Relaxed surfaces of WRuB6 (Imm2)

Miller indices refer to the conventional cell with roughly a = 2.9 Å, b = 9.2 Å, c = 5.1 Å. A slab's termination, or an adsorbate's site, needn't be the most stable one. Unless it was free, the lattice is the bulk crystal's, which may come from another functional.

A (001) slab (30 B, 5 Ru and 5 W atoms), relaxed in r2SCAN with the first 16 atoms held:
40
Lattice="2.8999 0 0 0 9.2135 0 0 0 25.7324" pbc="T T F"
W 0 0 10.766
B 0 2.286 10.755
Ru 0 4.607 10.754
B 0 6.928 10.755
B 0 1.457 12.435
B 0 7.756 12.435
B 0 3.089 12.473
B 0 6.125 12.473
Ru 1.45 0 13.286
B 1.45 2.321 13.287
W 1.45 4.607 13.298
B 1.45 6.892 13.287
B 1.45 1.518 15.005
B 1.45 3.15 14.967
B 1.45 6.064 14.967
B 1.45 7.695 15.005
B 0 1.398 7.512
B 0 3.022 7.502
B 0 6.192 7.502
B 0 7.815 7.512
B 1.45 2.281 8.127
B 1.45 6.932 8.127
W 1.45 4.607 8.163
Ru 1.45 0 8.281
B 1.45 3.179 9.892
B 1.45 6.035 9.892
B 1.45 1.533 9.965
B 1.45 7.68 9.965
W 0 0 15.83
B 0 2.279 15.811
Ru 0 4.607 15.815
B 0 6.934 15.811
B 0 1.462 17.53
B 0 7.751 17.53
B 0 3.098 17.663
B 0 6.116 17.663
Ru 1.45 0 18.17
B 1.45 2.299 18.267
W 1.45 4.607 18.282
B 1.45 6.914 18.267

A (101) slab (30 B, 5 Ru and 5 W atoms), relaxed in r2SCAN with the first 16 atoms held:
40
Lattice="5.4531 0 0 -2.3302 4.9302 0 0 0 25.6607" pbc="T T F"
B 4.217 0.771 10.722
B 2.821 1.616 10.741
B 0.256 3.241 10.741
B -1.105 4.142 10.722
B 3.476 1.217 12.404
W 1.541 2.432 12.409
B -0.385 3.663 12.404
Ru 3.108 4.906 12.403
B 1.997 0.429 13.238
B -0.465 1.988 13.238
B 3.592 2.833 13.258
B 1.027 4.458 13.258
Ru 0.756 1.193 14.92
B 4.247 2.434 14.921
W 2.312 3.65 14.926
B 0.386 4.88 14.921
W 3.114 4.916 7.436
B 3.48 1.226 7.454
B -0.379 3.67 7.454
Ru 1.558 2.459 7.569
B 3.567 2.904 8.089
B 1.101 4.466 8.089
B 2.029 0.402 8.187
B -0.503 2.006 8.187
W 0.767 1.211 9.878
B 4.296 2.443 9.887
Ru 2.344 3.7 9.911
B 0.373 4.928 9.887
B 4.141 0.74 15.763
B 2.772 1.652 15.751
B 0.309 3.212 15.751
B -1.1 4.06 15.763
Ru 1.534 2.422 17.406
W 3.088 4.876 17.45
B 3.479 1.188 17.559
B -0.413 3.653 17.559
B 2.011 0.385 18.154
B -0.511 1.983 18.154
B 3.572 2.858 18.158
B 1.058 4.451 18.158

A (011) slab (18 B, 3 Ru and 3 W atoms), relaxed in r2SCAN with the first 8 atoms held:
24
Lattice="2.8999 0 0 1.45 5.2568 0 0 0 27.2792" pbc="T T F"
B 1.45 3.374 11.808
B 2.9 4.439 12.152
B 1.45 0.714 13.271
W 2.9 2.441 13.262
B 2.9 4.522 14.023
B 2.9 0.433 14.354
B 2.9 1.968 15.427
Ru 1.45 3.655 15.471
B 1.45 1.302 7.685
B 2.9 2.04 7.772
W 2.899 0.038 8.833
B 2.9 3.524 8.764
B 2.9 2.123 9.598
B 1.45 3.288 9.874
Ru 1.45 1.209 11.045
B 1.45 4.779 10.978
B 2.9 0.561 16.258
B 1.45 1.642 16.617
B 1.45 3.167 17.701
W 2.9 4.889 17.715
B 1.449 1.759 18.53
B 2.9 2.89 18.86
Ru 2.899 0.703 19.777
B 2.899 4.356 19.884

A (103) slab (48 B, 8 Ru and 8 W atoms), relaxed in r2SCAN with the first 32 atoms held:
64
Lattice="6.8232 0 0 0.6027 6.7965 0 0 0 24.9859" pbc="T T F"
B 5.148 0.525 10.321
Ru 1.837 1.681 10.294
B 4.061 1.741 10.288
B 7.092 3.393 10.295
B 2.093 3.891 10.288
B 0.977 5.082 10.321
W 5.545 5.075 10.305
B 4.006 6.765 10.295
B 5.909 3.433 11.747
B 3.942 5.583 11.747
B 5.252 1.66 11.754
B 6.997 2.217 11.78
Ru 3.685 3.373 11.753
B 2.118 5.085 11.754
B 2.826 6.774 11.78
W 7.394 6.767 11.764
B 5.188 0.479 13.206
W 1.817 1.663 13.222
B 4.072 1.669 13.239
B 7.101 3.352 13.213
B 2.022 3.909 13.239
B 0.935 5.125 13.206
Ru 5.534 5.065 13.212
B 3.966 6.777 13.213
B 2.181 0.021 14.665
B 5.212 1.672 14.672
B 0.213 2.171 14.665
W 3.665 3.355 14.681
B 5.921 3.361 14.698
B 2.126 5.044 14.672
B 3.871 5.601 14.698
Ru 7.383 6.757 14.671
B 3.482 0.026 7.45
B 0.333 3.466 7.45
B 5.182 0.404 7.528
B 4.081 1.606 7.518
W 1.907 1.745 7.454
B 1.961 3.923 7.518
B 0.86 5.126 7.528
Ru 5.633 5.156 7.56
B 2.198 0.045 8.783
B 5.277 1.702 8.803
B 0.239 2.186 8.783
W 3.69 3.378 8.805
B 5.944 3.39 8.849
B 2.162 5.106 8.803
B 3.902 5.621 8.849
Ru 0.021 0.019 8.912
Ru 1.812 1.659 16.111
B 4.027 1.722 16.141
B 2.071 3.859 16.141
W 5.541 5.071 16.131
B 5.132 0.498 16.189
B 7.093 3.374 16.163
B 0.95 5.068 16.189
B 3.987 6.767 16.163
B 6.947 2.117 17.441
Ru 3.746 3.428 17.436
B 2.722 6.733 17.441
B 5.274 1.73 17.542
B 5.878 3.342 17.46
B 2.189 5.101 17.542
B 3.848 5.559 17.46
W 7.383 6.757 17.555
